Relaxed crystal structures

AgVP2Se6 (P1), relaxed in r2SCAN+rVV10:
{"group": "P1", "cell": {"a": 6.316, "b": 6.317, "c": 7.02, "alpha": 81.92, "beta": 73.29, "gamma": 60.96}, "sites": [["Ag", "1a", 0, 0, 0], ["V", "1a", 0.6995, 0.7004, 0.9999], ["P", "1a", 0.3045, 0.3453, 0.1646], ["P", "1a", 0.3993, 0.3553, 0.8364], ["Se", "1a", 0.0801, 0.3854, 0.7494], ["Se", "1a", 0.307, 0.9991, 0.2554], ["Se", "1a", 0.4654, 0.671, 0.7554], ["Se", "1a", 0.5928, 0.3883, 0.2456], ["Se", "1a", 0.7404, 0.0046, 0.7372], ["Se", "1a", 0.9215, 0.6569, 0.2596]]}

CuAlP2Se6 (P1), relaxed in r2SCAN+rVV10:
{"group": "P1", "cell": {"a": 6.298, "b": 6.305, "c": 7.055, "alpha": 81.73, "beta": 73.21, "gamma": 60.02}, "sites": [["Cu", "1a", 0.976, 0.017, 0.136], ["Al", "1a", 0.7136, 0.6851, 0.9137], ["P", "1a", 0.3215, 0.3506, 0.0951], ["P", "1a", 0.4264, 0.3519, 0.7681], ["Se", "1a", 0.1067, 0.3685, 0.6883], ["Se", "1a", 0.3349, 0.9935, 0.1905], ["Se", "1a", 0.4656, 0.6823, 0.6919], ["Se", "1a", 0.6061, 0.394, 0.1881], ["Se", "1a", 0.7805, 0.0067, 0.6856], ["Se", "1a", 0.9334, 0.6652, 0.188]]}

SrMgP2Se6 (P21), relaxed in r2SCAN+rVV10:
{"group": "P2_1", "cell": {"a": 9.989, "b": 7.436, "c": 6.737, "beta": 95.21}, "sites": [["Mg", "2a", 1.0031, 0.4, 0.7279], ["Sr", "2a", 0.5181, 0.581, 0.803], ["P", "2a", 0.8256, 0.3729, 0.205], ["P", "2a", 0.7019, 0.5872, 0.3408], ["Se", "2a", 0.0064, 0.5078, 0.1115], ["Se", "2a", 0.4964, 0.4838, 0.344], ["Se", "2a", 0.7035, 0.252, 0.9547], ["Se", "2a", 0.7949, 0.6626, 0.6325], ["Se", "2a", 0.8601, 0.1823, 0.4568], ["Se", "2a", 0.7144, 0.8089, 0.1291]]}

CaMgP2Se6 (R3), relaxed in HSE06+D3:
{"group": "R3", "cell": {"a": 6.494, "c": 19.626}, "sites": [["Ca", "3a", 0, 0, 0.3333], ["Mg", "3a", 0, 0, 0.6777], ["P", "3a", 0, 0, 0.0614], ["P", "3a", 0, 0, 0.9485], ["Se", "9b", 0.3265, 0.0119, 0.0947], ["Se", "9b", 0.342, 0.2986, 0.9168]]}

CaMgP2Se6 (P-1), relaxed in r2SCAN+rVV10:
{"group": "P-1", "cell": {"a": 9.888, "b": 7.236, "c": 6.642, "alpha": 90.86, "beta": 92.3, "gamma": 89.49}, "sites": [["Mg", "2i", 0.246, 0.4002, 0.9298], ["Ca", "2i", 0.2621, 0.8832, 0.5327], ["P", "2i", 0.0586, 0.3891, 0.424], ["P", "2i", 0.4355, 0.8914, 0.0632], ["Se", "2i", 0.2502, 0.5075, 0.3322], ["Se", "2i", 0.9306, 0.2888, 0.1725], ["Se", "2i", 0.0799, 0.1901, 0.6695], ["Se", "2i", 0.2435, 0.0327, 0.1187], ["Se", "2i", 0.5489, 0.7895, 0.3306], ["Se", "2i", 0.4312, 0.6719, 0.8318]]}

CaVP2Se6 (R3), relaxed in r2SCAN+rVV10:
{"group": "R3", "cell": {"a": 6.482, "c": 20.303}, "sites": [["Ca", "3a", 0, 0, 0.3333], ["V", "3a", 0, 0, 0.6685], ["P", "3a", 0, 0, 0.0553], ["P", "3a", 0, 0, 0.946], ["Se", "9b", 0.3412, 0.0322, 0.0863], ["Se", "9b", 0.345, 0.3061, 0.9156]]}

CaMgP2Se6 (Pc), relaxed in r2SCAN+rVV10:
{"group": "Pn", "cell": {"a": 9.847, "b": 7.271, "c": 6.612, "beta": 92.13}, "sites": [["Mg", "2a", 0.246, 0.1416, 0.93], ["Ca", "2a", 0.7546, 0.367, 0.0377], ["P", "2a", 0.0603, 0.1326, 0.4211], ["P", "2a", 0.9375, 0.3522, 0.5617], ["Se", "2a", 0.2502, 0.2592, 0.3263], ["Se", "2a", 0.7411, 0.2228, 0.6147], ["Se", "2a", 0.9346, 0.0218, 0.1714], ["Se", "2a", 0.0545, 0.4404, 0.8335], ["Se", "2a", 0.0785, 0.9411, 0.6757], ["Se", "2a", 0.9335, 0.578, 0.3405]]}

SrMgP2Se6 (Pc), relaxed in r2SCAN+rVV10:
{"group": "Pn", "cell": {"a": 9.952, "b": 7.443, "c": 6.654, "beta": 91.81}, "sites": [["Mg", "2a", 0.246, 0.1405, 0.927], ["Sr", "2a", 0.7541, 0.3642, 0.0401], ["P", "2a", 0.0593, 0.1313, 0.42], ["P", "2a", 0.9381, 0.3514, 0.5567], ["Se", "2a", 0.248, 0.2487, 0.3186], ["Se", "2a", 0.7405, 0.2288, 0.5936], ["Se", "2a", 0.9368, 0.012, 0.1767], ["Se", "2a", 0.0504, 0.4293, 0.8337], ["Se", "2a", 0.0758, 0.9526, 0.6802], ["Se", "2a", 0.9391, 0.5817, 0.3489]]}

CaMgP2Se6 (R-3), relaxed in r2SCAN+rVV10:
{"group": "R-3", "cell": {"a": 6.582, "c": 40.587}, "sites": [["Mg", "6c", 0, 0, 0.3338], ["Ca", "6c", 0, 0, 0.8419], ["P", "6c", 0, 0, 0.0272], ["P", "6c", 0, 0, 0.5279], ["Se", "18f", 0.6783, 0.0032, 0.0416], ["Se", "18f", 0.7122, 0.0512, 0.5443]]}

CaVP2Se6 (P-31c), relaxed in r2SCAN+rVV10:
{"group": "P-31c", "cell": {"a": 6.486, "c": 13.49}, "sites": [["V", "2a", 0, 0, 0.25], ["Ca", "2d", "2/3", "1/3", 0.25], ["P", "4f", "1/3", "2/3", 0.3321], ["Se", "12i", 0.6759, 0.702, 0.3785]]}

CaVP2Se6 (P2/c), relaxed in r2SCAN+rVV10:
{"group": "P2/a", "cell": {"a": 6.412, "b": 11.375, "c": 7.09, "beta": 106.83}, "sites": [["V", "2e", 0.75, 0.0746, 0], ["Ca", "2e", 0.75, 0.4083, 0], ["P", "4g", 0.3009, 0.2394, 0.1635], ["Se", "4g", -0.0004, 0.2257, 0.2521], ["Se", "4g", 0.502, 0.0774, 0.2405], ["Se", "4g", 0.48, 0.4012, 0.2712]]}

CaVP2Se6 (P-1), relaxed in r2SCAN+rVV10:
{"group": "P-1", "cell": {"a": 6.428, "b": 11.345, "c": 7.783, "alpha": 119.36, "beta": 90.2, "gamma": 89.95}, "sites": [["V", "2i", 0.7516, 0.0754, -0.001], ["Ca", "2i", 0.7523, 0.4111, 0.0072], ["P", "2i", 0.2511, 0.2956, 0.1643], ["P", "2i", 0.7478, 0.8142, 0.1628], ["Se", "2i", 0.9239, 0.3117, 0.2568], ["Se", "2i", 0.4183, 0.8543, 0.2506], ["Se", "2i", 0.4289, 0.1584, 0.2397], ["Se", "2i", 0.9224, 0.003, 0.2402], ["Se", "2i", 0.3924, 0.4946, 0.2695], ["Se", "2i", 0.8997, 0.6915, 0.2722]]}
